Relaxed surfaces of Gd2Hg (Pnma)

Miller indices refer to the conventional cell with roughly a = 7.0 Å, b = 5.1 Å, c = 9.5 Å. A slab's termination, or an adsorbate's site, needn't be the most stable one. Unless it was free, the lattice is the bulk crystal's, which may come from another functional.

A (210) slab (32 Gd and 16 Hg atoms), relaxed in r2SCAN+rVV10:
48
Lattice="9.4228 0 0 0 12.358 0 0 0 25.3065" pbc="T T F"
Gd 7.577 5.011 7.785
Gd 6.557 11.19 7.785
Hg 5.818 1.919 7.907
Hg 8.316 8.098 7.907
Gd 8.893 1.489 8.072
Gd 5.241 7.668 8.072
Gd 3.877 4.308 8.604
Gd 0.834 10.487 8.604
Gd 2.97 0.942 8.937
Gd 1.741 7.121 8.937
Hg 0.863 4.018 9.044
Hg 3.848 10.197 9.044
Gd 6.669 2.966 10.555
Hg 5.608 6.02 10.575
Gd 7.465 9.145 10.555
Hg 8.526 12.199 10.575
Gd 8.651 5.818 10.959
Gd 5.483 11.997 10.959
Gd 0.793 2.263 11.555
Gd 3.919 8.442 11.555
Hg 3.845 2.101 11.842
Gd 2.84 5.166 11.813
Hg 0.866 8.28 11.842
Gd 1.872 11.345 11.813
Gd 7.552 1.014 13.494
Hg 8.556 4.078 13.465
Gd 6.582 7.193 13.494
Hg 5.578 10.257 13.465
Gd 5.504 3.916 13.752
Gd 8.63 10.095 13.752
Gd 3.942 0.361 14.348
Gd 0.769 6.54 14.348
Hg 0.899 0.159 14.731
Hg 3.812 6.338 14.731
Gd 1.959 3.213 14.75
Gd 2.753 9.392 14.75
Hg 5.576 2.161 16.264
Hg 8.558 8.34 16.264
Gd 7.68 5.237 16.371
Gd 6.454 11.416 16.371
Gd 8.591 1.871 16.701
Gd 5.544 8.05 16.701
Gd 4.181 4.69 17.235
Gd 0.53 10.869 17.235
Hg 1.106 4.261 17.397
Hg 3.605 10.44 17.397
Gd 2.866 1.168 17.521
Gd 1.845 7.347 17.521

A (112) slab (32 Gd and 16 Hg atoms), relaxed in r2SCAN+rVV10:
48
Lattice="8.6347 0 0 -2.5998 12.5135 0 0 0 26.66" pbc="T T F"
Gd 5.738 3.408 7.891
Hg 4.097 10.187 7.998
Hg 3.718 1.026 8.244
Gd -1.818 12.419 8.236
Gd 3.079 7.141 8.324
Gd -0.248 5.712 8.352
Gd 6.639 8.773 8.883
Gd 1.08 10.301 9.028
Gd 2.491 3.755 9.174
Hg -0.385 2.54 9.35
Hg 5.5 5.948 9.613
Gd 6.302 0.178 9.676
Hg 1.024 7.49 10.62
Gd 2.773 0.797 11.101
Hg -1.822 10.94 11.072
Gd 3.909 9.557 11.163
Gd 5.388 3.277 11.382
Gd 0.04 4.658 11.578
Gd 3.44 6.164 11.993
Gd 6.71 7.535 12.102
Gd 8.212 1.194 12.285
Hg 2.677 12.279 12.531
Gd 0.669 9.918 12.613
Hg 2.488 3.314 12.797
Hg 6.564 4.812 13.863
Gd 5.783 10.722 14.047
Hg 3.775 8.361 14.13
Gd 0.84 6.933 14.375
Gd 2.342 0.591 14.558
Gd 5.612 1.962 14.667
Gd 0.377 3.468 15.083
Gd 3.664 4.849 15.279
Gd 2.543 11.083 15.497
Gd 6.279 7.33 15.56
Hg -0.361 9.701 15.588
Hg 8.028 0.636 16.041
Hg 3.552 2.179 17.048
Gd 2.75 7.949 16.985
Hg 0.803 5.587 17.311
Gd 6.561 4.372 17.487
Gd 5.373 10.34 17.633
Gd -0.186 11.867 17.777
Gd 5.973 0.986 18.337
Gd 0.666 2.415 18.309
Hg 5.335 7.1 18.417
Gd -0.364 8.222 18.424
Hg 2.355 10.454 18.662
Gd 3.314 4.718 18.77

A (013) slab (32 Gd and 16 Hg atoms), relaxed in r2SCAN+rVV10:
48
Lattice="6.9644 0 0 0 17.98 0 0 0 24.2867" pbc="T T F"
Gd 3.522 1.763 7.899
Gd 4.871 7.861 7.912
Gd 6.925 10.753 7.9
Gd 5.576 16.851 7.911
Hg 5.267 4.762 8.139
Gd 2.151 5.113 8.061
Hg 5.181 13.752 8.14
Gd 1.332 14.104 8.06
Hg 1.761 8.178 8.356
Hg 1.721 17.168 8.355
Gd 0.08 2.203 8.514
Gd 3.403 11.193 8.514
Gd 6.802 6.395 10.337
Gd 3.644 15.385 10.336
Hg 5.328 0.539 10.559
Hg 5.119 9.529 10.56
Hg 1.649 3.744 10.821
Hg 1.834 12.734 10.82
Gd 2.209 0.718 10.945
Gd 4.695 3.575 10.864
Gd 1.274 9.708 10.945
Gd 5.751 12.565 10.865
Gd 3.391 6.896 11.104
Gd 0.091 15.886 11.103
Gd 6.873 2.094 13.183
Gd 3.574 11.084 13.184
Gd 5.691 8.272 13.342
Gd 4.756 17.262 13.342
Gd 1.213 5.415 13.422
Gd 2.269 14.405 13.422
Hg 5.131 5.246 13.466
Hg 5.316 14.236 13.466
Hg 1.845 8.451 13.727
Hg 1.636 17.441 13.727
Gd 3.32 2.595 13.95
Gd 0.162 11.585 13.95
Gd 3.562 6.787 15.773
Gd 6.885 15.777 15.773
Hg 5.243 0.812 15.931
Hg 5.203 9.802 15.931
Hg 1.784 4.228 16.147
Hg 1.698 13.218 16.147
Gd 5.633 3.877 16.226
Gd 4.814 12.866 16.226
Gd 1.388 1.129 16.375
Gd 0.039 7.227 16.388
Gd 2.094 10.119 16.375
Gd 3.443 16.217 16.387

A (103) slab (32 Gd and 16 Hg atoms), relaxed in r2SCAN+rVV10:
48
Lattice="5.1044 0 0 0 22.9198 0 0 0 26.5361" pbc="T T F"
Gd 3.828 13.026 8.039
Hg 3.828 20.103 7.972
Gd 1.276 17.613 8.593
Gd 3.828 5.681 8.707
Gd 1.276 3.234 8.755
Gd 3.828 0.431 9.113
Hg 1.276 11.596 9.078
Hg 3.828 15.881 9.076
Gd 3.828 9.465 9.161
Gd 1.276 21.053 9.464
Hg 1.276 7.063 9.961
Gd 1.276 14.466 10.22
Hg 3.828 3.159 10.505
Gd 3.828 18.794 10.753
Gd 1.276 0.883 11.615
Gd 1.276 9.74 11.558
Gd 3.828 12.141 11.563
Hg 3.828 21.759 11.738
Gd 3.828 6.924 11.851
Gd 1.276 4.492 12.017
Hg 1.276 17.618 11.989
Gd 3.828 15.64 12.245
Gd 1.276 20.488 13.022
Hg 1.276 13.364 13.131
Hg 3.828 9.558 13.407
Gd 3.828 2.434 13.516
Gd 1.276 7.283 14.293
Hg 3.828 5.304 14.548
Gd 3.828 18.431 14.52
Gd 1.276 15.998 14.687
Hg 1.276 1.164 14.799
Gd 3.828 22.04 14.922
Gd 1.276 10.781 14.976
Gd 3.828 13.182 14.981
Gd 1.276 4.129 15.785
Hg 1.276 19.763 16.032
Gd 3.828 8.456 16.318
Hg 3.828 15.86 16.577
Gd 3.828 1.87 17.074
Gd 1.276 13.457 17.377
Gd 1.276 22.492 17.424
Hg 1.276 7.041 17.462
Hg 3.828 11.326 17.46
Gd 1.276 17.241 17.83
Gd 3.828 19.689 17.782
Gd 3.828 5.309 17.945
Gd 1.276 9.896 18.5
Hg 1.276 2.818 18.566

A (101) slab (16 Gd and 8 Hg atoms), relaxed in r2SCAN+rVV10:
24
Lattice="5.1044 0 0 0 11.7172 0 0 0 24.9998" pbc="T T F"
Hg 1.276 3.622 7.858
Gd 3.828 5.833 7.988
Gd 1.276 0.416 8.131
Gd 3.828 9.548 8.197
Hg 1.276 7.778 8.62
Gd 3.828 2.53 9.313
Gd 1.276 5.173 10.408
Hg 3.828 11.47 10.533
Gd 1.276 9.758 10.937
Gd 3.828 7.336 11.189
Gd 1.276 1.517 11.59
Hg 3.828 4.131 11.866
Hg 1.276 7.586 13.132
Gd 3.828 10.199 13.408
Gd 1.276 4.381 13.813
Gd 3.828 1.958 14.06
Hg 1.276 0.246 14.466
Gd 3.828 6.544 14.592
Gd 1.276 9.187 15.686
Hg 3.828 3.938 16.376
Gd 1.276 2.167 16.801
Gd 3.828 11.302 16.868
Gd 1.276 5.885 17.012
Hg 3.828 8.095 17.141

A (211) slab (32 Gd and 16 Hg atoms), relaxed in r2SCAN+rVV10:
48
Lattice="10.7165 0 0 -4.8625 11.3612 0 0 0 25.3786" pbc="T T F"
Gd 0.08 6.701 7.982
Hg 2.625 0.815 8.362
Gd 2.278 4.041 8.386
Gd 5.35 6.038 8.406
Gd 5.449 9.677 8.461
Gd 0.471 10.078 8.545
Hg 7.884 0.492 8.641
Gd 5.317 2.3 8.614
Gd 8.362 4.315 8.847
Hg 2.801 7.688 8.893
Hg -2.669 7.554 9.051
Gd -0.103 1.595 9.554
Gd -2.383 10.213 10.627
Hg 0.144 4.47 10.732
Hg 5.545 4.37 10.938
Gd 2.999 9.729 11.127
Gd -0.131 7.726 11.162
Gd 7.567 1.959 11.316
Gd 2.867 5.851 11.348
Gd 3.121 2.353 11.381
Gd 5.989 7.807 11.429
Hg 0.343 11.196 11.688
Hg 5.686 11.061 11.891
Gd 8.251 5.254 12.222
Gd 0.037 2.559 13.163
Hg -2.264 8.116 13.49
Hg 3.083 7.984 13.687
Gd 2.301 0.009 13.955
Gd 5.42 1.969 14.026
Gd 5.162 5.467 14.002
Gd 0.723 5.858 14.062
Gd 8.415 0.088 14.215
Gd 0.425 9.449 14.246
Hg 2.743 3.448 14.445
Hg 8.144 3.344 14.651
Gd 5.808 8.967 14.761
Gd -2.33 6.221 15.827
Hg 0.24 0.266 16.327
Hg 5.483 0.131 16.48
Gd -0.079 3.507 16.537
Hg 0.4 7.313 16.74
Gd 2.969 5.514 16.772
Gd 2.941 9.095 16.827
Gd -2.011 9.496 16.918
Gd 2.932 1.779 16.975
Gd 6.007 3.768 16.995
Hg 5.657 6.997 17.019
Gd 8.207 1.112 17.393

A (010) slab (24 Gd and 12 Hg atoms), relaxed in r2SCAN+rVV10:
36
Lattice="6.9644 0 0 0 9.4228 0 0 0 28.1409" pbc="T T F"
Gd 6.894 1.965 7.682
Gd 3.412 2.746 7.682
Gd 5.721 5.577 7.67
Gd 2.238 8.558 7.67
Hg 1.94 5.447 7.797
Hg 5.422 8.688 7.797
Hg 1.674 0.85 10.17
Hg 5.156 3.862 10.17
Gd 3.592 6.635 10.214
Gd 0.11 7.5 10.214
Gd 4.726 0.811 10.276
Gd 1.244 3.9 10.276
Gd 6.871 1.844 12.815
Gd 3.389 2.867 12.815
Gd 5.724 5.456 12.79
Hg 1.818 5.633 12.79
Hg 5.3 8.501 12.79
Gd 2.241 8.679 12.79
Gd 3.576 6.555 15.326
Gd 0.094 7.579 15.326
Gd 4.723 0.744 15.35
Hg 1.665 0.922 15.35
Hg 5.147 3.79 15.35
Gd 1.241 3.967 15.35
Gd 6.855 1.924 17.926
Gd 3.372 2.787 17.926
Gd 5.721 5.521 17.865
Gd 2.238 8.613 17.865
Hg 1.809 5.562 17.971
Hg 5.291 8.572 17.971
Hg 1.54 0.735 20.344
Hg 5.022 3.976 20.344
Gd 4.726 0.866 20.469
Gd 1.243 3.846 20.469
Gd 3.553 6.677 20.459
Gd 0.07 7.457 20.459

A (212) slab (40 Gd and 20 Hg atoms), relaxed in r2SCAN+rVV10:
60
Lattice="11.7172 0 0 4.1395 11.6441 0 0 0 28.0562" pbc="T T F"
Hg 8.017 1.416 8.071
Gd 9.936 4.076 8.416
Gd 6.012 3.721 8.673
Gd 12.769 9.285 8.795
Gd 10.802 0.585 8.883
Gd 1.695 3.216 9.185
Hg 4.065 9.254 9.301
Hg 12.252 6.142 9.377
Gd 3.677 6.125 9.532
Gd 10.107 11.531 9.743
Gd 6.542 11.428 10.029
Hg 7.928 5.478 10.281
Gd 9.875 8.091 10.456
Hg 4.255 2.331 10.6
Gd 6.259 7.918 10.986
Gd 8.431 2.126 11.069
Hg 11.73 1.953 11.444
Hg 12.356 10.608 11.649
Gd 10.626 4.768 11.687
Gd 13.352 7.67 11.855
Gd 3.804 10.464 12.025
Gd 5.881 4.413 12.325
Gd 2.445 4.263 12.449
Hg 8.012 10.013 12.428
Gd 5.699 0.991 13.044
Hg 4.326 6.952 13.099
Gd 2.199 0.875 13.384
Gd 8.468 6.706 13.513
Gd 10.72 9.326 13.864
Hg 8.312 3.472 13.982
Hg 11.684 6.391 14.074
Gd 9.276 0.536 14.193
Gd 11.528 3.157 14.543
Gd 6.08 8.989 14.672
Hg 3.953 2.911 14.958
Gd 14.297 8.872 15.012
Gd 5.834 5.6 15.607
Hg 4.407 11.495 15.628
Gd 2.398 5.45 15.731
Gd 8.614 11.043 16.031
Gd 6.644 2.194 16.201
Gd 9.37 5.095 16.369
Hg 11.78 10.899 16.408
Hg 8.267 7.91 16.612
Gd 11.565 7.737 16.987
Gd 2.02 1.945 17.071
Hg 4.024 7.532 17.457
Gd 10.122 1.772 17.6
Hg 12.068 4.385 17.775
Gd 5.876 10.08 18.027
Gd 14.029 9.976 18.314
Gd 4.602 3.738 18.525
Hg 7.745 3.721 18.68
Hg 4.214 0.609 18.755
Gd 6.584 6.647 18.871
Gd 9.194 9.278 19.173
Gd 7.227 0.579 19.262
Gd 2.267 6.141 19.383
Gd 10.06 5.787 19.64
Hg 11.979 8.446 19.986

A (114) slab (48 Gd and 24 Hg atoms), relaxed in r2SCAN+rVV10:
72
Lattice="8.6347 0 0 3.435 18.9732 0 0 0 27.8272" pbc="T T F"
Gd 9.952 18.693 7.908
Hg 0.745 0.56 8.285
Gd 3.827 15.968 8.259
Gd 2.698 2.898 8.482
Gd 3.28 9.943 8.464
Hg 4.325 12.823 8.92
Gd 6.718 18.116 9.03
Hg 5.676 8.149 9.257
Gd 6.886 11.044 9.281
Hg 5.146 1.67 9.699
Gd 6.877 14.698 9.674
Gd 5.269 5.088 9.765
Gd 9.892 12.805 9.832
Gd 8.054 2.902 9.916
Hg 9.703 16.183 9.851
Gd 8.568 6.631 10.064
Hg 9.641 9.577 10.46
Hg 2.297 4.786 10.883
Gd 11.819 18.385 10.856
Gd 3.373 7.731 11.246
Gd 3.75 14.725 11.318
Gd 2.377 1.655 11.735
Gd 3.978 11.26 11.717
Hg 5.749 16.986 11.739
Gd 6.673 9.019 12.033
Gd 8.608 18.385 11.989
Hg 6.825 12.615 12.068
Gd 5.651 2.92 12.459
Hg 6.681 5.872 12.485
Gd 8.794 14.992 12.632
Gd 9.333 11.218 13.045
Hg 8.128 1.291 13.219
Gd 9.08 4.227 13.311
Gd 3.7 5.452 13.732
Gd 9.457 7.745 13.651
Hg 2.628 13.477 13.837
Hg 3.825 9.069 13.991
Gd 11.388 17.094 14.096
Gd 5.63 14.802 14.176
Gd 6.008 18.32 14.517
Hg 3.524 2.281 14.607
Gd 5.753 11.329 14.784
Gd 6.293 7.555 15.194
Hg 8.407 16.674 15.342
Gd 6.002 0.654 15.369
Gd 6.48 4.161 15.839
Hg 8.262 9.931 15.76
Gd 8.414 13.527 15.794
Gd 0.642 1.917 16.092
Hg 9.339 5.561 16.088
Gd 2.474 11.287 16.111
Gd 2.701 7.823 16.509
Gd 3.08 14.815 16.582
Hg 4.157 17.76 16.944
Gd 3.268 4.159 16.972
Hg 5.447 12.97 17.368
Gd 6.52 15.915 17.764
Gd 3.6 0.67 17.913
Hg 5.384 6.364 17.974
Gd 5.195 9.742 17.996
Hg 6.508 1.902 18.129
Gd 9.82 17.458 18.062
Gd 8.21 7.848 18.154
Gd 8.202 11.502 18.547
Hg 9.411 14.398 18.57
Gd 8.373 4.429 18.798
Hg 2.128 9.723 18.908
Gd 0.322 0.675 19.346
Gd 3.173 12.604 19.364
Hg 2.275 3.012 19.544
Gd 2.626 6.581 19.567
Gd 5.138 3.857 19.917

A (104) slab (40 Gd and 20 Hg atoms), relaxed in r2SCAN+rVV10:
60
Lattice="5.1044 0 0 0 29.4081 0 0 0 25.9852" pbc="T T F"
Hg 3.828 12.884 7.935
Gd 3.828 21.547 8.016
Hg 1.276 27.411 8.041
Gd 3.828 25.211 8.173
Gd 1.276 19.068 8.272
Gd 1.276 1.12 8.614
Gd 3.828 5.619 8.561
Gd 1.276 10.34 8.844
Gd 3.828 16.276 8.843
Hg 1.276 23.025 9.157
Hg 3.828 8.588 9.34
Gd 1.276 13.997 9.342
Hg 1.276 4.287 9.797
Hg 3.828 19.136 9.991
Gd 3.828 28.23 9.993
Gd 3.828 2.422 10.393
Gd 1.276 7.286 10.624
Gd 1.276 25.833 10.554
Gd 3.828 11.862 10.787
Gd 3.828 23.058 11.085
Gd 1.276 16.944 11.286
Gd 1.276 20.628 11.403
Hg 1.276 0.088 11.519
Hg 3.828 14.882 11.568
Hg 1.276 10.782 12.101
Gd 3.828 5.325 12.223
Hg 3.828 25.856 12.308
Gd 3.828 8.831 12.468
Gd 1.276 2.945 12.689
Gd 1.276 13.716 12.94
Gd 3.828 18.711 13.042
Gd 3.828 0.073 13.301
Gd 1.276 23.596 13.518
Hg 1.276 6.574 13.68
Gd 1.276 27.103 13.766
Hg 3.828 21.644 13.881
Hg 1.276 17.544 14.411
Hg 3.828 2.931 14.469
Gd 3.828 11.799 14.58
Gd 3.828 15.483 14.692
Gd 1.276 9.372 14.902
Gd 1.276 20.564 15.195
Gd 3.828 6.598 15.434
Gd 3.828 25.144 15.363
Gd 1.276 0.598 15.597
Gd 1.276 4.2 15.995
Hg 1.276 13.288 15.99
Hg 3.828 28.143 16.195
Gd 3.828 18.428 16.641
Hg 1.276 23.84 16.645
Hg 3.828 9.404 16.832
Gd 1.276 16.151 17.135
Gd 3.828 22.088 17.137
Gd 3.828 1.904 17.374
Gd 1.276 26.807 17.428
Gd 3.828 13.361 17.709
Gd 1.276 7.218 17.816
Hg 3.828 5.02 17.947
Gd 1.276 10.882 17.972
Hg 1.276 19.545 18.046

A (102) slab (24 Gd and 12 Hg atoms, net moment 0.3 μB), relaxed in r2SCAN+rVV10 with the first 14 atoms held:
36
Lattice="5.1044 0 0 0 16.8167 0 0 0 26.7642" pbc="T T F"
Gd 1.276 4.572 11.27
Gd 3.828 6.965 11.592
Gd 1.276 9.851 11.698
Gd 3.828 12.245 12.021
Gd 3.828 2.298 12.277
Gd 3.828 15.709 13.115
Hg 1.276 0.862 13.326
Hg 3.828 9.412 13.422
Hg 1.276 13.173 13.771
Hg 3.828 4.907 13.867
Gd 1.276 6.876 14.078
Gd 1.276 3.47 14.916
Gd 1.276 10.341 15.172
Gd 3.828 12.734 15.495
Gd 3.828 1.204 7.754
Gd 1.276 4.057 7.791
Gd 3.828 6.4 8.198
Gd 3.828 13.503 8.569
Gd 3.828 9.89 9.286
Hg 1.276 11.96 9.426
Hg 3.828 3.62 9.514
Hg 1.276 7.465 9.718
Hg 3.828 16.088 10.043
Gd 1.276 1.199 10.104
Gd 1.276 14.55 11.021
Gd 1.276 15.588 15.574
Gd 3.828 7.927 16.128
Gd 3.828 1.145 16.162
Hg 1.276 6.261 17.111
Gd 3.828 4.494 17.279
Hg 3.828 15.077 17.474
Hg 1.276 2.355 17.667
Hg 3.828 10.569 17.699
Gd 1.276 12.729 17.933
Gd 1.276 8.965 18.49
Gd 1.276 16.382 18.79

A (301) slab (40 Gd and 20 Hg atoms), relaxed in r2SCAN+rVV10:
60
Lattice="5.1044 0 0 0 29.1137 0 0 0 26.1247" pbc="T T F"
Hg 1.276 5.401 7.951
Hg 1.276 17.913 8.204
Gd 1.276 11.071 8.26
Gd 3.828 19.643 8.263
Gd 3.828 25.429 8.3
Gd 1.276 14.861 8.363
Gd 3.828 3.577 8.67
Gd 1.276 27.856 8.83
Gd 3.828 7.256 8.851
Hg 3.828 13.196 9.034
Hg 3.828 0.503 9.219
Gd 1.276 21.998 9.202
Gd 3.828 16.424 10.054
Hg 1.276 25.032 10.117
Hg 1.276 8.625 10.253
Gd 1.276 1.863 10.537
Gd 3.828 10.435 10.539
Gd 1.276 5.545 10.884
Gd 1.276 18.739 11.008
Gd 1.276 12.795 11.135
Hg 3.828 20.494 11.152
Gd 3.828 23.533 11.163
Gd 3.828 27.262 11.252
Hg 3.828 4.034 11.688
Hg 1.276 15.811 11.968
Gd 3.828 7.237 12.384
Hg 1.276 28.597 12.699
Gd 1.276 21.734 12.791
Gd 3.828 1.251 12.929
Gd 3.828 14.375 12.989
Gd 1.276 25.55 13.136
Gd 1.276 9.56 13.193
Gd 3.828 18.192 13.332
Hg 3.828 11.328 13.424
Gd 1.276 3.575 13.739
Hg 3.828 24.115 14.155
Hg 1.276 6.779 14.436
Gd 1.276 12.662 14.873
Gd 1.276 16.393 14.96
Hg 1.276 19.432 14.971
Gd 3.828 27.131 14.987
Gd 3.828 21.187 15.115
Gd 3.828 5.267 15.239
Gd 1.276 0.377 15.584
Gd 3.828 8.95 15.588
Hg 3.828 2.187 15.87
Hg 3.828 14.894 16.007
Gd 1.276 23.501 16.07
Hg 1.276 10.309 16.907
Gd 3.828 17.928 16.92
Hg 1.276 26.73 17.088
Gd 1.276 3.555 17.273
Gd 3.828 12.071 17.295
Gd 1.276 7.234 17.455
Gd 1.276 14.499 17.825
Gd 3.828 25.065 17.759
Gd 1.276 20.282 17.861
Hg 3.828 22.012 17.92
Gd 3.828 28.855 17.864
Hg 3.828 5.408 18.172
